Relaxed structures from a DFT study of one Ne atom in amorphous ZrO2

They can include metastable forms, forms that only their symmetry keeps from distorting, and reference structures, such as a clean host or a free molecule. Many lattices were held, and may come from another functional. Learned potentials proposed many of the starting structures, and made any amorphous part.

A cell of the film with one added Ne (1 Ne, 72 O and 36 Zr atoms), relaxed in r2SCAN+rVV10:
109
Lattice="10.9329 -0.1221 0.1613 -0.1143 11.279 0.0718 0.1602 0.0705 10.8612" pbc="T T T"
Zr 5.723 1.047 0.092
Zr 4.084 4.735 0.113
O 5.132 10.104 0.244
O 1.708 11.146 0.173
O 4.377 2.706 0.38
Zr 10.283 4.609 0.4
O 6.128 7.653 0.416
O 10.124 1.381 0.701
O 3.645 6.703 0.703
O 2.835 8.963 0.729
Zr 9.527 7.805 0.936
O 1.611 2.413 1.087
Ne 7.981 3.127 1.142
O 0.959 5.554 1.126
Zr 8.844 10.999 1.112
O 5.864 5.118 1.231
O 8.617 5.72 1.158
O 0.492 8.32 1.215
O 7.241 0.646 1.569
Zr 4.596 8.379 1.706
O 4.726 0.764 1.913
O 8.416 9.135 1.963
Zr 1.478 9.952 1.992
O 3.426 4.468 2.069
Zr 3.392 2.269 2.225
O 10.2 3.711 2.347
Zr 0.25 1.946 2.588
O 10.409 11.066 2.653
O 2.083 0.556 2.904
O 6.013 9.328 2.877
Zr 1.572 5.048 2.994
O 9.493 7.085 3.102
Zr 6.133 0.048 3.246
O 3.129 9.301 3.202
Zr 5.25 5.068 3.302
O 4.555 7.035 3.253
O 6.983 3.895 3.397
Zr 8.654 5.056 3.39
O 1.57 7.063 3.384
O 1.795 3.077 3.608
O 7.099 6.438 3.715
O 4.504 3.005 3.822
Zr 7.69 8.406 3.83
O 0.715 9.485 3.943
O 8.1 10.708 4.185
O 4.522 0.097 4.449
O 10.816 5.234 4.423
O 3.024 5.32 4.532
O 6.803 1.288 4.709
Zr 10.797 7.372 4.748
Zr 3.123 7.501 4.673
Zr 10.093 10.597 4.75
Zr 2.609 10.857 4.733
O 10.79 1.358 4.804
O 9.322 8.705 5.139
O 8.7 3.932 5.169
O 5.451 4.788 5.385
O 6.594 9.15 5.45
Zr 6.741 3.138 5.453
Zr 3.314 3.484 5.468
O 2.593 1.375 5.909
O 1.371 7.545 6.012
O 3.277 9.252 5.978
O 0.826 10.695 6.161
Zr 7.32 11.163 6.244
O 1.266 3.572 6.27
Zr 10.349 4.448 6.256
O 4.452 7.048 6.252
O 9.552 6.376 6.444
O 4.888 2.563 6.544
Zr 0.522 1.468 6.717
O 9.339 11.178 6.727
Zr 5.342 8.744 6.916
O 5.357 10.944 7
O 7.455 1.73 7.091
O 7.083 4.315 7.298
O 3.507 4.631 7.317
Zr 1.561 9.108 7.348
Zr 5.406 5.541 7.366
Zr 4.1 0.985 7.457
O 9.962 2.789 7.477
O 0.248 5.475 7.845
O 7.518 9.706 7.938
O 6.362 7.246 8.026
O 10.481 8.625 8.123
O 2.597 10.757 8.11
Zr 1.778 4.259 8.324
O 2.085 2.187 8.435
Zr 8.105 3.05 8.443
Zr 9.701 6.713 8.465
Zr 9.363 10.245 8.746
O 10.828 0.517 8.786
O 4.8 9.107 8.872
O 2.15 8.428 9.175
O 4.534 0.737 9.428
O 8.747 4.959 9.474
O 5.626 5.126 9.491
O 0.383 3.576 9.83
O 2.619 5.375 9.795
Zr 6.606 9.113 9.793
O 8.405 7.691 9.921
Zr 3.403 10.197 9.922
O 7.144 2.309 9.952
Zr 1.005 1.565 10.175
O 7.801 10.792 10.193
O 10.804 6.605 10.314
Zr 7.155 5.958 10.617
O 10.025 9.754 10.718
Zr 1.974 7.232 10.827

A cell of the film with one added Ne (1 Ne, 72 O and 36 Zr atoms), relaxed in r2SCAN+rVV10:
109
Lattice="10.9329 -0.1221 0.1613 -0.1143 11.279 0.0718 0.1602 0.0705 10.8612" pbc="T T T"
Zr 5.771 1.096 0.109
Zr 4.081 4.724 0.114
O 1.711 11.153 0.194
O 5.134 10.102 0.273
O 4.356 2.701 0.374
Zr 10.261 4.579 0.382
O 6.13 7.646 0.429
O 10.125 1.362 0.674
O 3.632 6.696 0.712
O 2.833 8.963 0.746
Zr 9.514 7.79 0.928
O 1.588 2.419 1.086
O 0.914 5.534 1.146
O 8.602 5.699 1.104
Zr 8.841 11.006 1.099
O 5.861 5.111 1.195
O 0.48 8.321 1.208
O 7.264 0.677 1.589
Zr 4.594 8.376 1.715
O 4.753 0.787 1.907
O 8.413 9.133 1.953
Zr 1.47 9.944 2.005
O 3.44 4.462 2.075
Zr 3.381 2.26 2.223
O 10.036 3.636 2.27
Zr 0.223 1.949 2.572
O 10.4 11.073 2.649
O 2.081 0.555 2.906
O 6.008 9.341 2.878
Zr 1.629 5.076 3.001
O 9.483 7.062 3.086
O 3.129 9.304 3.223
Zr 6.149 0.063 3.251
Zr 8.648 5.01 3.317
Zr 5.279 5.069 3.275
O 4.543 7.031 3.261
O 6.981 3.854 3.374
O 1.587 7.081 3.391
O 7.071 6.425 3.529
O 1.763 3.091 3.587
O 4.486 2.997 3.82
Zr 7.677 8.399 3.793
O 0.699 9.484 3.938
O 8.09 10.702 4.178
O 4.527 0.118 4.431
O 10.822 5.199 4.368
O 3.023 5.33 4.562
O 6.817 1.293 4.736
Zr 10.797 7.355 4.734
Zr 3.138 7.513 4.7
Zr 10.082 10.588 4.745
Zr 2.622 10.862 4.733
O 10.774 1.358 4.801
O 9.305 8.685 5.108
O 8.678 3.993 5.176
O 5.46 4.784 5.375
O 6.579 9.153 5.448
Zr 6.747 3.147 5.47
Zr 3.329 3.479 5.466
O 2.601 1.375 5.91
Ne 7.341 6.645 6
O 1.388 7.573 6.008
O 3.301 9.267 6.003
Zr 10.377 4.443 6.232
O 0.833 10.699 6.154
Zr 7.31 11.155 6.247
O 1.281 3.556 6.271
O 4.497 7.059 6.263
O 9.692 6.394 6.433
O 4.89 2.568 6.553
Zr 0.52 1.465 6.701
O 9.327 11.16 6.72
Zr 5.346 8.766 6.948
O 5.343 10.953 6.989
O 7.435 1.708 7.159
O 7.066 4.3 7.325
O 3.516 4.64 7.321
Zr 5.387 5.53 7.396
Zr 1.57 9.126 7.362
Zr 4.099 0.997 7.481
O 9.954 2.793 7.452
O 0.274 5.449 7.848
O 7.496 9.68 7.937
O 10.492 8.642 8.125
O 2.592 10.779 8.143
O 6.268 7.251 8.22
Zr 1.789 4.244 8.334
O 2.111 2.18 8.444
Zr 8.118 3.046 8.47
Zr 9.76 6.714 8.481
Zr 9.348 10.243 8.746
O 10.823 0.515 8.768
O 4.788 9.171 8.88
O 2.156 8.43 9.189
O 4.587 0.751 9.44
O 8.762 4.985 9.426
O 5.608 5.052 9.481
O 0.369 3.552 9.807
O 2.605 5.369 9.807
Zr 6.587 9.106 9.809
O 8.421 7.697 9.916
Zr 3.414 10.221 9.956
O 7.258 2.422 10.11
Zr 1.004 1.551 10.164
O 7.784 10.82 10.183
O 10.82 6.604 10.304
Zr 7.137 5.962 10.559
O 10.014 9.754 10.707
Zr 1.966 7.228 10.834

A cell of the film with one added Ne (1 Ne, 72 O and 36 Zr atoms), relaxed in r2SCAN+rVV10:
109
Lattice="10.9329 -0.1221 0.1613 -0.1143 11.279 0.0718 0.1602 0.0705 10.8612" pbc="T T T"
Zr 5.76 1.096 0.14
Zr 4.066 4.741 0.137
O 1.719 11.154 0.201
O 5.138 10.106 0.292
O 4.367 2.713 0.403
Zr 10.283 4.61 0.419
O 6.118 7.645 0.448
O 10.13 1.381 0.735
O 3.631 6.704 0.734
O 2.835 8.967 0.754
Zr 9.516 7.802 0.967
O 1.61 2.418 1.113
O 0.966 5.562 1.141
Zr 8.841 11.004 1.135
O 8.595 5.681 1.18
O 0.483 8.329 1.24
O 5.843 5.12 1.256
O 7.229 0.622 1.61
Zr 4.588 8.373 1.737
O 4.739 0.783 1.94
O 8.401 9.138 1.988
Zr 1.474 9.952 2.018
O 3.416 4.466 2.098
Zr 3.392 2.272 2.254
O 10.207 3.739 2.337
Zr 0.261 1.936 2.607
O 10.407 11.056 2.683
O 2.08 0.561 2.922
O 6 9.32 2.92
Zr 1.557 5.048 3.014
O 9.485 7.08 3.113
Ne 8.724 1.903 3.242
O 3.119 9.299 3.227
Zr 6.115 0.034 3.29
Zr 5.239 5.063 3.321
O 4.543 7.03 3.287
O 6.97 3.881 3.397
Zr 8.635 5.047 3.391
O 1.556 7.061 3.413
O 1.784 3.077 3.633
O 7.091 6.433 3.728
O 4.493 3.006 3.858
Zr 7.682 8.401 3.858
O 0.719 9.491 3.98
O 8.085 10.703 4.231
O 4.496 0.095 4.466
O 10.801 5.224 4.451
O 3.008 5.316 4.559
Zr 3.111 7.497 4.705
O 6.76 1.27 4.787
O 10.82 1.336 4.846
Zr 10.787 7.359 4.775
Zr 10.086 10.59 4.785
Zr 2.584 10.853 4.765
O 8.679 3.918 5.186
O 9.317 8.695 5.16
O 5.463 4.795 5.408
Zr 6.72 3.137 5.496
Zr 3.289 3.48 5.496
O 6.59 9.133 5.491
O 2.586 1.372 5.941
O 1.355 7.544 6.043
O 3.264 9.249 6.005
O 0.819 10.689 6.207
O 1.243 3.566 6.299
Zr 10.32 4.443 6.285
O 4.43 7.04 6.289
Zr 7.305 11.146 6.295
O 9.536 6.373 6.467
O 4.872 2.574 6.575
Zr 0.516 1.468 6.746
O 9.33 11.18 6.758
Zr 5.336 8.726 6.956
O 5.336 10.922 7.023
O 7.411 1.693 7.208
O 7.075 4.287 7.338
O 3.488 4.634 7.33
Zr 5.4 5.53 7.391
Zr 1.56 9.107 7.381
Zr 4.105 0.984 7.49
O 9.937 2.785 7.509
O 0.232 5.476 7.87
O 6.365 7.222 8.033
O 7.513 9.696 7.982
O 10.476 8.629 8.155
O 2.608 10.764 8.15
Zr 1.767 4.265 8.347
O 2.093 2.192 8.467
Zr 8.102 3.039 8.51
Zr 9.684 6.715 8.492
O 10.828 0.519 8.818
Zr 9.362 10.249 8.773
O 4.81 9.094 8.919
O 2.155 8.437 9.204
O 4.593 0.743 9.453
O 8.741 4.98 9.478
O 5.609 5.12 9.514
O 0.376 3.571 9.849
O 2.61 5.386 9.81
Zr 6.607 9.13 9.848
O 8.393 7.691 9.961
Zr 3.423 10.211 9.959
Zr 1.009 1.567 10.198
O 7.246 2.434 10.162
O 7.797 10.835 10.213
O 10.792 6.615 10.343
Zr 7.144 5.944 10.642
O 10.009 9.752 10.746
Zr 1.966 7.242 10.851

A cell of the film with one added Ne (1 Ne, 72 O and 36 Zr atoms), relaxed in r2SCAN+rVV10:
109
Lattice="10.9329 -0.1221 0.1613 -0.1143 11.279 0.0718 0.1602 0.0705 10.8612" pbc="T T T"
O 4.298 2.723 0.313
O 5.052 10.181 0.279
Zr 10.275 4.72 0.391
O 6.064 7.687 0.48
O 2.811 9.024 0.64
O 3.575 6.74 0.667
O 10.005 1.526 0.876
O 1.513 2.434 0.927
Zr 9.491 7.885 0.882
O 0.944 5.661 1.138
O 8.591 5.754 1.138
O 0.468 8.385 1.133
Zr 8.716 11.143 1.109
O 5.788 5.134 1.233
O 7.189 0.831 1.681
Zr 4.508 8.448 1.723
O 8.241 9.174 1.785
Zr 1.438 10.048 1.854
O 4.708 0.843 1.97
O 3.393 4.501 2.044
Zr 3.307 2.315 2.143
O 10.103 3.807 2.291
Zr 0.189 2.026 2.485
O 10.38 11.069 2.54
O 2.04 0.611 2.858
O 5.903 9.476 2.933
Zr 1.566 5.127 2.99
O 9.421 7.215 3.053
O 3.094 9.459 3.088
Zr 6.121 0.178 3.342
O 6.965 3.859 3.32
Zr 5.212 5.095 3.278
Zr 8.621 5.093 3.29
O 4.479 7.095 3.297
O 1.735 3.138 3.504
O 7.027 6.437 3.542
O 1.586 7.108 3.469
Zr 7.649 8.4 3.681
O 4.482 3.012 3.798
O 0.616 9.451 3.759
O 8.014 10.629 4.022
O 10.764 5.33 4.356
O 3.048 5.285 4.547
Zr 10.149 10.658 4.578
Zr 2.657 10.813 4.616
O 4.568 0.228 4.713
O 10.732 1.403 4.679
Zr 10.746 7.461 4.749
Zr 3.088 7.425 4.821
O 6.988 1.153 5.11
O 8.687 3.999 5.051
O 9.241 8.846 5.138
Zr 6.831 3.149 5.351
O 5.575 4.803 5.373
Zr 3.313 3.434 5.483
O 6.624 8.779 5.462
O 0.893 10.767 5.837
O 2.62 1.432 5.901
O 3.341 9.218 5.89
O 1.258 7.729 6.038
Zr 7.496 10.561 6.121
O 1.245 3.652 6.193
Zr 10.303 4.492 6.176
O 9.484 6.44 6.366
O 5.006 2.566 6.509
O 4.308 6.857 6.457
O 9.457 -0.048 6.591
Zr 0.543 1.454 6.621
Zr 5.351 8.463 7.008
O 5.637 10.652 6.958
Zr 4.394 0.775 7.115
O 9.887 2.74 7.192
O 7.244 3.849 7.364
O 3.499 4.47 7.363
Zr 5.509 5.258 7.396
Zr 1.417 9.366 7.395
O 0.121 5.494 7.795
Ne 7.263 1.179 7.882
O 6.515 6.955 7.858
O 2.883 10.755 7.926
O 7.673 9.561 8.031
O 10.406 8.659 8.128
Zr 1.672 4.28 8.264
O 0.438 11.236 8.3
O 1.693 2.256 8.415
Zr 9.603 6.834 8.386
Zr 9.402 10.485 8.79
Zr 8.63 3.071 8.868
O 4.891 8.971 8.94
O 2.142 8.556 9.113
O 4.775 0.741 9.212
O 9.64 1.202 9.278
O 5.574 5.118 9.512
O 8.709 5.053 9.51
O 2.473 5.362 9.782
Zr 3.461 10.304 9.838
O 10.859 3.462 9.855
Zr 6.641 9.197 9.924
Zr 0.663 1.483 10.03
O 8.332 7.705 9.984
O 7.233 2.526 10.146
O 10.761 6.693 10.264
O 7.597 10.943 10.275
Zr 7.092 5.982 10.648
Zr 1.934 7.323 10.742
O 9.971 9.92 10.71
Zr 5.898 1.224 10.945
Zr 4.146 4.842 10.941
O 1.845 11.276 10.879

A cell of the film with one added Ne (1 Ne, 72 O and 36 Zr atoms), relaxed in r2SCAN+rVV10:
109
Lattice="11.0391 -0.1077 0.1213 -0.1052 10.7822 0.0279 0.1221 0.0259 10.953" pbc="T T T"
Zr 2.391 5.235 0.232
O 8.147 1.589 0.529
Zr 7.87 3.701 0.493
O 10.972 1.463 0.621
O 2.501 3.32 0.594
O 5.764 2.853 0.768
O 6.064 0.037 0.992
O 8.937 8.242 0.973
O 0.715 5.47 1.327
Zr 5.461 6.19 1.315
Zr 10.685 7.294 1.54
O 1.916 10.076 1.523
Zr 1.665 1.437 1.644
O 9.55 3.522 1.623
Zr 7.294 9.252 1.613
O 3.834 1.213 1.724
O 3.429 6.189 1.742
Zr 4.049 9.823 1.677
O 7.21 5.194 1.785
O 5.464 8.252 1.837
Zr 9.486 1.467 2.194
Zr 5.863 1.574 2.398
O 1.352 7.71 2.425
O 9.564 6.098 2.694
O 8.324 10.546 2.719
O 0.082 0.603 2.902
O 7.608 2.309 3.046
O 1.503 3.042 2.975
Zr 10.774 4.394 3.02
O 10.363 8.731 3.187
O 3.424 8.725 3.347
O 7.553 8.129 3.38
O 5.403 10.356 3.397
O 5.651 6.319 3.462
Zr 2.586 6.548 3.578
Zr 1.222 9.461 3.605
Zr 7.849 6.13 3.871
O 10.124 2.645 3.964
O 3.607 4.671 4.061
O 2.175 0.74 4.188
O 4.855 1.896 4.173
O 0.872 5.57 4.193
Zr 5.401 8.258 4.218
Zr 2.993 2.787 4.46
Zr 8.999 9.502 4.52
O 6.812 4.431 4.696
O 9.358 4.887 4.822
Zr 8.25 3.019 4.903
Zr 0.235 1.405 5.042
O 1.543 7.889 5.036
O 9.046 0.832 5.092
O 3.921 6.94 5.135
O 6.861 9.552 5.307
O 0.006 10.051 5.3
Zr 5.444 0.254 5.4
Zr 5.099 5.23 5.52
O 9.142 7.507 5.457
O 6.486 6.963 5.688
Zr 10.841 6.321 5.831
O 1.53 2.875 5.864
O 6.751 1.751 6.032
O 4.407 9.235 6.098
O 4.064 3.491 6.29
O 1.656 5.764 6.652
O 8.959 3 6.801
Zr 2.808 7.592 6.775
O 8.867 9.664 6.779
Ne 2.083 0.23 6.862
Zr 7.309 8.273 7.035
O 4.442 0.818 7.076
Zr 8.444 0.929 7.163
O 10.658 0.981 7.179
O 0.682 7.942 7.336
O 6.29 4.487 7.417
O 4.063 5.965 7.501
Zr 2.396 4.111 7.575
O 10.138 5.513 7.637
Zr 10.7 9.654 7.647
Zr 5.454 2.504 7.712
O 6.704 10.34 7.891
Zr 8.446 4.351 8.252
O 7.705 6.582 8.253
O 5.61 8.038 8.277
O 2.831 9.004 8.362
Zr 4.702 9.878 8.431
O 7.28 2.22 8.594
O 1.181 2.961 8.61
O 9.704 8.287 8.836
O 4.001 3.336 8.91
Zr 5.668 5.976 8.908
Zr 0.152 6.697 8.979
O 9.144 0.515 9.072
O 0.534 10.575 9.175
O 1.809 5.544 9.298
O 5.237 0.959 9.484
Zr 10.844 1.726 9.512
O 9.48 3.363 9.703
O 7.176 4.665 9.871
Zr 7.272 0.598 10.04
Zr 8.361 7.538 10.124
Zr 1.985 9.703 10.27
O 7.499 9.452 10.43
O 2.542 0.98 10.516
O 4.529 5.427 10.547
O 9.826 6.174 10.532
O 0.945 7.96 10.577
O 4.019 9.462 10.59
Zr 4.106 2.268 10.666
O 6.467 7.044 10.657

A cell of the film with one added Ne (1 Ne, 72 O and 36 Zr atoms), relaxed in r2SCAN+rVV10:
109
Lattice="11.0391 -0.1077 0.1213 -0.1052 10.7822 0.0279 0.1221 0.0259 10.953" pbc="T T T"
Zr 2.399 5.253 0.231
O 8.151 1.584 0.536
Zr 7.89 3.705 0.469
Ne 10.183 9.958 0.521
O 11 1.586 0.619
O 2.521 3.339 0.602
O 5.788 2.843 0.74
O 6.058 0.02 0.96
O 8.787 8 1.067
O 0.719 5.446 1.339
Zr 5.477 6.186 1.305
Zr 10.666 7.243 1.542
O 1.916 10.086 1.514
Zr 1.672 1.459 1.623
Zr 7.283 9.227 1.616
O 3.844 1.214 1.715
O 9.519 3.529 1.662
O 3.441 6.206 1.731
Zr 4.042 9.825 1.661
O 7.211 5.184 1.761
O 5.453 8.251 1.843
Zr 9.489 1.468 2.2
Zr 5.878 1.564 2.372
O 1.337 7.698 2.421
O 9.59 6.062 2.745
O 8.345 10.524 2.696
O 0.109 0.607 2.88
O 1.52 3.033 2.988
Zr 10.794 4.362 3.046
O 7.61 2.266 3.081
O 10.354 8.74 3.151
O 3.415 8.737 3.333
O 7.528 8.139 3.415
O 5.404 10.361 3.374
O 5.666 6.315 3.462
Zr 2.583 6.544 3.568
Zr 1.214 9.454 3.591
Zr 7.872 6.142 3.905
O 10.13 2.616 3.98
O 4.864 1.91 4.146
O 3.61 4.672 4.058
O 0.886 5.554 4.201
Zr 5.397 8.262 4.205
O 2.184 0.724 4.26
Zr 3 2.784 4.474
Zr 8.997 9.479 4.522
O 6.834 4.438 4.712
Zr 8.256 3.005 4.915
O 9.375 4.857 4.86
O 1.549 7.882 5.021
O 9.055 0.795 5.113
Zr 0.26 1.379 5.063
O 3.917 6.947 5.121
O 6.857 9.596 5.306
O 0.011 10.027 5.303
Zr 5.411 0.274 5.372
O 9.16 7.476 5.384
Zr 5.101 5.238 5.507
O 6.464 6.98 5.692
Zr 10.835 6.301 5.831
O 1.539 2.88 5.878
O 6.741 1.738 6.043
O 4.429 9.237 6.085
O 4.085 3.497 6.28
O 1.661 5.764 6.648
O 8.964 2.961 6.817
Zr 2.793 7.594 6.756
O 8.861 9.605 6.832
O 4.377 0.833 7.046
Zr 7.192 8.329 7.044
Zr 8.443 0.9 7.165
O 10.697 0.954 7.175
O 0.654 7.915 7.303
O 6.304 4.493 7.434
O 4.064 5.961 7.483
Zr 2.413 4.123 7.567
O 10.124 5.515 7.647
Zr 5.454 2.5 7.706
Zr 10.718 9.638 7.664
O 6.677 10.354 7.919
Zr 8.45 4.348 8.238
O 7.687 6.669 8.228
O 5.521 8.063 8.284
O 2.762 9.065 8.303
Zr 4.631 9.925 8.405
O 7.271 2.229 8.613
O 1.168 3.015 8.614
O 4 3.336 8.896
Zr 5.657 5.997 8.907
Zr 0.165 6.704 8.988
O 9.806 8.305 8.97
O 9.151 0.538 9.07
O 0.572 10.621 9.145
O 1.85 5.575 9.294
O 5.224 0.966 9.467
Zr 10.862 1.753 9.503
O 9.471 3.366 9.703
O 7.231 4.751 9.867
Zr 7.27 0.587 10.04
Zr 8.358 7.492 10.126
Zr 1.974 9.71 10.269
O 2.545 0.999 10.515
O 4.551 5.389 10.548
O 9.853 6.137 10.53
O 7.609 9.456 10.453
O 6.416 7.09 10.634
O 0.977 7.945 10.597
O 3.994 9.467 10.557
Zr 4.112 2.288 10.66

A cell of the film with one added Ne (1 Ne, 72 O and 36 Zr atoms), relaxed in r2SCAN+rVV10:
109
Lattice="11.0391 -0.1077 0.1213 -0.1052 10.7822 0.0279 0.1221 0.0259 10.953" pbc="T T T"
Zr 2.405 5.246 0.247
Zr 7.899 3.674 0.447
O 8.249 1.528 0.521
O 11.007 1.481 0.626
O 5.911 2.634 0.552
O 2.548 3.332 0.614
O 6.063 -0.007 0.976
O 8.957 8.242 0.962
O 0.725 5.453 1.343
Zr 5.485 6.216 1.315
O 1.921 10.096 1.528
Zr 1.683 1.458 1.635
O 9.547 3.507 1.635
Zr 10.685 7.277 1.552
Zr 7.319 9.245 1.589
O 3.859 1.222 1.704
O 7.179 5.139 1.727
Zr 4.046 9.815 1.655
O 3.441 6.198 1.758
O 5.47 8.268 1.849
Zr 9.508 1.449 2.199
Ne 4.827 3.93 2.349
Zr 5.88 1.523 2.382
O 1.354 7.719 2.424
O 9.548 6.078 2.694
O 8.328 10.535 2.721
O 0.119 0.601 2.909
O 7.6 2.291 3.042
O 1.53 3.033 3.002
Zr 10.768 4.38 3.035
O 10.367 8.737 3.178
O 3.428 8.748 3.344
O 7.554 8.117 3.357
O 5.404 10.377 3.385
O 5.657 6.312 3.464
Zr 2.58 6.559 3.593
Zr 1.223 9.47 3.606
Zr 7.869 6.14 3.923
O 10.126 2.625 3.978
O 4.85 1.905 4.155
O 3.514 4.713 4.192
O 0.848 5.59 4.189
Zr 5.409 8.264 4.191
O 2.18 0.727 4.284
Zr 2.985 2.774 4.518
Zr 8.997 9.476 4.525
O 6.809 4.436 4.717
O 9.358 4.861 4.836
Zr 8.239 3.006 4.899
O 1.554 7.894 5.035
O 9.051 0.799 5.111
Zr 0.243 1.386 5.073
O 3.93 6.983 5.138
O 6.873 9.57 5.265
O 0.008 10.031 5.318
Zr 5.424 0.271 5.392
O 9.157 7.469 5.38
Zr 5.084 5.254 5.548
O 6.474 6.981 5.683
Zr 10.84 6.314 5.844
O 1.521 2.87 5.909
O 6.736 1.756 6.027
O 4.46 9.238 6.12
O 4.075 3.494 6.311
O 1.666 5.756 6.654
O 8.955 2.968 6.801
Zr 2.792 7.59 6.774
O 8.855 9.602 6.83
O 4.349 0.85 7.023
Zr 7.172 8.342 7.037
Zr 8.428 0.904 7.161
O 10.69 0.952 7.192
O 0.657 7.902 7.309
O 6.293 4.505 7.431
O 4.07 5.973 7.499
Zr 2.39 4.109 7.594
Zr 5.436 2.502 7.696
O 10.125 5.509 7.651
Zr 10.717 9.638 7.656
O 6.634 10.372 7.818
Zr 8.441 4.351 8.227
O 7.688 6.681 8.231
O 5.526 8.062 8.313
O 2.742 9.083 8.302
Zr 4.625 9.917 8.39
O 7.257 2.228 8.595
O 1.155 2.985 8.64
O 3.997 3.342 8.908
Zr 5.674 5.999 8.925
O 9.81 8.294 8.929
Zr 0.158 6.693 9.001
O 9.114 0.531 9.056
O 0.517 10.592 9.19
O 1.844 5.559 9.306
O 5.198 0.936 9.43
Zr 10.83 1.72 9.514
O 9.462 3.36 9.693
O 7.224 4.729 9.852
Zr 7.245 0.641 10.064
Zr 8.379 7.544 10.109
Zr 1.96 9.709 10.279
O 7.522 9.475 10.395
O 2.547 0.983 10.511
O 9.833 6.162 10.544
Zr 4.114 2.253 10.637
O 4.566 5.405 10.572
O 0.979 7.936 10.599
O 3.983 9.446 10.57
O 6.47 7.086 10.662

A cell of the film with one added Ne (1 Ne, 72 O and 36 Zr atoms), relaxed in r2SCAN+rVV10:
109
Lattice="11.0391 -0.1077 0.1213 -0.1052 10.7822 0.0279 0.1221 0.0259 10.953" pbc="T T T"
Zr 2.427 5.2 0.286
O 8.21 1.553 0.5
Zr 7.895 3.678 0.481
O 11.004 1.464 0.631
O 2.531 3.288 0.663
O 5.825 2.803 0.753
O 6.08 0.02 0.978
O 8.947 8.221 0.955
Zr 5.494 6.17 1.285
O 0.788 5.483 1.419
Zr 10.688 7.279 1.491
O 1.928 10.093 1.522
O 9.582 3.519 1.618
Zr 7.306 9.235 1.589
O 3.868 1.208 1.741
Zr 1.695 1.445 1.66
O 3.459 6.31 1.682
Zr 4.057 9.808 1.666
O 7.245 5.19 1.764
O 5.482 8.246 1.82
Zr 9.509 1.461 2.194
Zr 5.896 1.535 2.406
O 1.34 7.771 2.391
O 9.564 6.094 2.656
O 8.314 10.553 2.707
O 0.098 0.6 2.912
O 7.63 2.326 3.014
O 1.504 3.031 3.045
Zr 10.768 4.397 3.049
O 10.353 8.729 3.21
O 3.422 8.695 3.323
O 5.704 6.324 3.431
O 7.567 8.138 3.372
O 5.401 10.324 3.386
Zr 2.557 6.596 3.469
Zr 1.208 9.491 3.612
O 3.866 4.498 3.811
Zr 7.861 6.132 3.827
O 10.132 2.644 3.976
O 2.218 0.706 4.174
O 4.896 1.827 4.186
O 0.795 5.693 4.178
Zr 5.396 8.23 4.197
Zr 3.071 2.728 4.453
Zr 8.982 9.518 4.515
O 6.845 4.426 4.673
O 9.36 4.896 4.81
Zr 8.261 3.006 4.891
O 1.559 7.896 5.036
O 9.026 0.843 5.084
Zr 0.273 1.415 5.057
O 3.876 6.853 5.073
O 6.829 9.532 5.303
O 0.021 10.082 5.324
Zr 5.412 0.205 5.414
Zr 5.127 5.186 5.435
Ne 2.409 4.921 5.458
O 9.091 7.523 5.463
O 6.45 6.956 5.684
O 1.585 2.772 5.916
Zr 10.761 6.386 5.85
O 6.722 1.734 6.036
O 4.343 9.183 6.034
O 4.1 3.473 6.274
Zr 2.802 7.676 6.74
O 8.93 3.008 6.794
O 8.837 9.681 6.758
Zr 7.281 8.277 7.035
O 4.378 0.781 7.077
Zr 8.419 0.94 7.147
O 1.377 5.915 7.072
O 10.658 1.021 7.18
O 0.668 8.104 7.319
O 6.266 4.479 7.432
O 3.969 5.957 7.497
O 9.979 5.585 7.625
Zr 5.433 2.473 7.694
Zr 2.388 4.104 7.687
Zr 10.655 9.719 7.684
O 6.667 10.336 7.869
Zr 8.395 4.365 8.238
O 7.629 6.594 8.245
O 5.535 8.033 8.245
O 2.804 9.074 8.33
Zr 4.68 9.886 8.473
O 7.264 2.208 8.592
O 1.163 2.969 8.66
O 9.668 8.278 8.814
O 3.969 3.311 8.906
Zr 5.623 5.981 8.886
Zr 0.234 6.698 8.872
O 9.143 0.482 9.04
O 0.527 10.627 9.201
O 1.812 5.473 9.424
O 5.241 0.96 9.488
Zr 10.797 1.739 9.539
O 9.455 3.358 9.694
O 7.195 4.698 9.891
Zr 7.281 0.578 10.037
Zr 8.391 7.472 10.106
Zr 1.974 9.729 10.265
O 7.507 9.426 10.404
O 2.585 0.988 10.534
O 9.906 6.172 10.51
O 0.956 7.975 10.533
O 4.564 5.329 10.567
O 6.443 7.054 10.63
O 4.016 9.456 10.574
Zr 4.14 2.272 10.691
